Relaxed surfaces of EuNa4C3N6 (Im-3m)

Miller indices refer to the conventional cell with roughly a = 7.4 Å. A slab's termination, or an adsorbate's site, needn't be the most stable one. Unless it was free, the lattice is the bulk crystal's, which may come from another functional.

A (100) slab (9 C, 3 Eu, 18 N and 12 Na atoms, net moment 21 μB), relaxed in r2SCAN:
42
Lattice="7.3779 0 0 0 7.3779 0 0 0 26.5268" pbc="T T F"
Na 5.799 1.578 8.236
Na 1.578 5.799 8.236
N 0 0 8.401
C 0 0 9.616
Eu 3.689 3.689 9.601
C 3.689 0 9.695
N 3.846 1.22 9.701
N 6.158 3.532 9.701
C 0 3.689 9.695
N 1.22 3.846 9.701
N 3.532 6.158 9.701
N 0 0 10.865
Na 1.783 1.783 11.3
Na 5.595 5.595 11.3
Na 5.516 1.862 11.533
Na 1.862 5.516 11.533
N 3.689 3.689 12.033
Eu 0 0 13.263
N 2.46 0 13.263
C 3.689 0 13.263
N 4.918 0 13.263
N 0 2.46 13.263
C 0 3.689 13.263
C 3.689 3.689 13.263
N 0 4.918 13.263
N 3.689 3.689 14.494
Na 1.862 1.862 14.994
Na 5.516 5.516 14.994
Na 5.595 1.783 15.227
Na 1.783 5.595 15.227
N 0 0 15.662
C 3.689 0 16.831
N 3.532 1.22 16.826
N 1.22 3.532 16.826
C 0 3.689 16.831
N 6.158 3.846 16.826
N 3.846 6.158 16.826
C 0 0 16.911
Eu 3.689 3.689 16.926
N 0 0 18.126
Na 1.578 1.578 18.291
Na 5.799 5.799 18.291

A (100) slab (9 C, 3 Eu, 18 N and 12 Na atoms, net moment 21 μB), relaxed in r2SCAN with the first 14 atoms held:
42
Lattice="7.3779 0 0 0 7.3779 0 0 0 27.7566" pbc="T T F"
N 0 0 12.649
Na 1.844 1.844 13.263
Na 5.533 1.844 13.263
Na 1.844 5.533 13.263
Na 5.533 5.533 13.263
N 3.689 3.689 13.878
Eu 0 0 15.108
N 2.459 0 15.108
C 3.689 0 15.108
N 4.919 0 15.108
N 0 2.459 15.108
C 0 3.689 15.108
C 3.689 3.689 15.108
N 0 4.919 15.108
Eu 0 7.375 7.549
N 0 2.454 8.091
C 0 3.686 8.073
N 7.377 4.918 8.088
N 2.457 7.376 8.09
C 3.689 7.376 8.072
N 4.921 7.377 8.09
Na 1.721 1.719 9.593
Na 5.657 1.719 9.593
Na 1.722 5.652 9.59
Na 5.656 5.653 9.591
N 0 7.373 10.188
C 0 7.373 11.408
N 3.689 1.23 11.5
C 0 3.69 11.493
N 1.231 3.689 11.496
Eu 3.689 3.688 11.459
N 6.147 3.69 11.497
N 3.688 6.146 11.502
C 3.689 7.377 11.497
N 3.689 3.709 16.345
Na 1.858 2.101 16.828
Na 5.52 2.1 16.829
Na 1.822 5.386 16.826
Na 5.556 5.387 16.826
N 0 6.59 17.593
C 0.001 0.413 17.93
N 0.001 1.616 18.153

A (310) slab (15 C, 5 Eu, 30 N and 20 Na atoms, net moment 35 μB), relaxed in r2SCAN with the first 36 atoms held:
70
Lattice="7.3779 0 0 -3.6889 11.6654 0 0 0 29.4587" pbc="T T F"
C 0 2.333 12.396
N 1.23 2.333 12.396
Eu 3.689 2.333 12.396
N 6.148 2.333 12.396
N 0 6.222 12.396
Na -1.844 8.166 12.396
Na 1.844 8.166 12.396
N 3.689 10.11 12.396
N 3.689 4.666 13.174
Na 1.844 0 13.563
Na 5.533 0 13.563
C 0 5.833 13.563
C 3.689 5.833 13.563
N 3.689 6.999 13.952
N 3.689 1.555 14.729
Na 1.844 3.5 14.729
Na 5.533 3.5 14.729
N 0 5.444 14.729
N -1.23 9.332 14.729
C 0 9.332 14.729
N 1.23 9.332 14.729
Eu 3.689 9.332 14.729
N 0 0 15.507
C 0 1.167 15.896
C 3.689 1.167 15.896
Na -1.844 6.999 15.896
Na 1.844 6.999 15.896
N 0 2.333 16.285
N 3.689 0.778 17.063
Eu 0 4.666 17.062
N 2.459 4.666 17.062
C 3.689 4.666 17.062
N 4.919 4.666 17.062
N 3.689 8.555 17.062
Na -1.844 10.499 17.062
Na 1.844 10.499 17.062
Eu 0.001 0.163 7.669
C 0.001 11.297 7.946
N -1.234 11.295 7.964
N 1.236 11.297 7.966
N 0.003 2.195 8.788
C 0.002 3.345 9.222
Na -1.867 9.505 9.399
Na 1.866 9.511 9.406
N -0.001 4.474 9.689
Na 1.834 1.112 10.04
Na 5.548 1.117 10.041
Eu 0.002 6.84 10.009
C 3.69 7.237 10.147
N 3.691 10.91 10.064
N 4.922 7.245 10.159
N 2.459 7.252 10.158
N -0.002 9.283 10.918
C 3.69 10.52 11.236
C -0.001 10.462 11.279
Na 1.783 4.697 11.376
Na 5.586 4.704 11.37
N 0 11.644 11.622
N -0.003 7.037 17.455
C 0 8.25 17.775
Na 1.936 2.167 18.079
Na 5.448 2.164 18.08
N 0.001 9.419 18.086
C 3.68 8.027 18.199
N 0.005 2.516 19.289
N 3.671 7.504 19.287
Na -1.674 6.486 19.39
Na 1.631 6.51 19.415
C -0.004 3.71 19.57
N -0.013 4.941 19.674

A (411) slab (18 C, 6 Eu, 36 N and 24 Na atoms, net moment 42 μB), relaxed in r2SCAN with the first 32 atoms held:
84
Lattice="10.4339 0 0 -5.2169 11.0668 0 0 0 28.2127" pbc="T T F"
Eu 0 3.689 12.367
C 5.217 3.689 12.367
Na -2.608 9.222 12.367
Na 2.608 9.222 12.367
N -1.739 5.328 12.947
N 1.739 5.328 12.947
N 0 9.017 12.947
Na 0 0.615 13.237
Na 5.217 0.615 13.237
C -2.608 6.148 13.237
C 2.608 6.148 13.237
N 5.217 3.279 13.527
N 3.478 6.968 13.527
N 6.956 6.968 13.527
Na 2.608 3.074 14.106
Na 7.825 3.074 14.106
C 0 8.608 14.106
Eu 5.217 8.608 14.106
N 0 2.869 14.686
N -3.478 10.247 14.686
N 3.478 10.247 14.686
C 2.608 0 14.976
C 7.825 0 14.976
Na 0 5.533 14.976
Na 5.217 5.533 14.976
N 3.478 0.82 15.266
N 6.956 0.82 15.266
N 0 8.198 15.266
C 0 2.459 15.845
Eu 5.217 2.459 15.845
Na -2.608 7.993 15.845
Na 2.608 7.993 15.845
C 6.432 1.388 8.444
N 6.379 0.159 8.484
N 6.468 2.625 8.53
Na 2.903 9.606 8.588
Eu 5.43 4.905 8.82
Na 8.941 1.593 9.415
Na -3.222 10.314 9.478
N 4.825 10.536 9.543
N 3.54 6.342 9.611
N 7.055 6.392 9.732
C 2.705 7.193 9.909
C -2.641 7.356 9.921
N -1.916 8.327 10.142
N 1.882 8.064 10.213
Eu 0.113 9.806 10.385
Na 5.216 1.876 10.455
C 4.978 10.021 10.647
Na 2.763 4.428 10.902
Na 7.663 4.372 10.949
N 3.458 0.383 11.126
N 5.201 4.114 11.204
Na 5.227 6.876 11.426
N 6.861 0.392 11.585
C 2.674 1.245 11.552
C 7.713 1.254 11.742
Na 0.007 6.907 11.654
N 5.185 9.503 11.754
N 8.576 2.133 11.865
N 1.906 2.105 11.966
N 3.359 4.143 16.114
N 7.007 4.198 16.076
N 5.301 7.848 16.283
C 7.837 4.999 16.477
C 2.44 4.817 16.552
Na 0.391 10.502 16.747
Na 5.059 10.37 16.838
N -1.724 5.793 16.861
N -0.03 2.019 16.99
N 1.495 5.48 16.995
Na 2.288 1.934 17.421
C 5.262 7.22 17.388
Eu 0.106 7.301 17.632
Na 7.935 1.417 17.755
Na -0.324 4.107 17.907
N 1.68 8.9 17.93
N 5.606 1.413 18.009
C 2.609 9.688 18.23
N 5.237 6.615 18.417
N 3.497 10.463 18.479
C 4.667 1.974 18.606
Na 4.137 4.784 18.988
N 3.714 2.543 19.113

A (110) slab (12 C, 4 Eu, 24 N and 16 Na atoms, net moment 28 μB), relaxed in r2SCAN:
56
Lattice="7.3779 0 0 0 10.4339 0 0 0 25.8939" pbc="T T F"
N 2.395 0 7.536
C 3.625 0 7.71
Eu 7.264 0 7.735
N 4.829 0 7.921
Na 2.389 2.307 8.202
Na 2.389 8.127 8.202
N 0.285 1.678 9.401
N 0.285 8.756 9.401
N 3.546 3.557 9.744
N 3.546 6.877 9.744
C 0.101 2.575 10.224
Na 5.212 5.217 10.195
C 0.101 7.859 10.224
Na 5.304 0 10.364
Na 2.002 5.217 10.402
Na 1.749 0 10.542
C 3.591 2.646 10.555
C 3.591 7.788 10.555
N 7.321 3.468 11.051
N 7.321 6.965 11.051
N 3.623 1.712 11.375
N 3.623 8.721 11.375
Na 5.519 2.589 12.849
Eu 7.304 5.217 12.774
Na 5.519 7.845 12.849
N 6.082 0 12.921
C 3.622 5.217 12.924
N 4.849 5.217 12.871
N 1.16 0 13.023
C 7.311 0 12.97
Na 1.83 2.628 13.045
N 2.393 5.217 12.973
Na 1.83 7.806 13.045
Eu 3.615 0 13.12
N 7.312 3.505 14.519
N 7.312 6.929 14.519
N 3.632 1.748 14.843
N 3.632 8.685 14.843
C 7.28 2.571 15.339
C 7.28 7.863 15.339
Na 5.438 5.217 15.352
Na 5.691 0 15.492
Na 1.616 5.217 15.53
Na 1.523 0 15.699
C 3.79 2.642 15.67
C 3.79 7.792 15.67
N 7.235 1.66 16.149
N 7.235 8.774 16.149
N 3.974 3.539 16.493
N 3.974 6.894 16.493
Na 6.078 2.91 17.692
Na 6.078 7.524 17.692
N 1.14 5.217 17.973
Eu 3.575 5.217 18.159
C 7.314 5.217 18.183
N 6.084 5.217 18.357
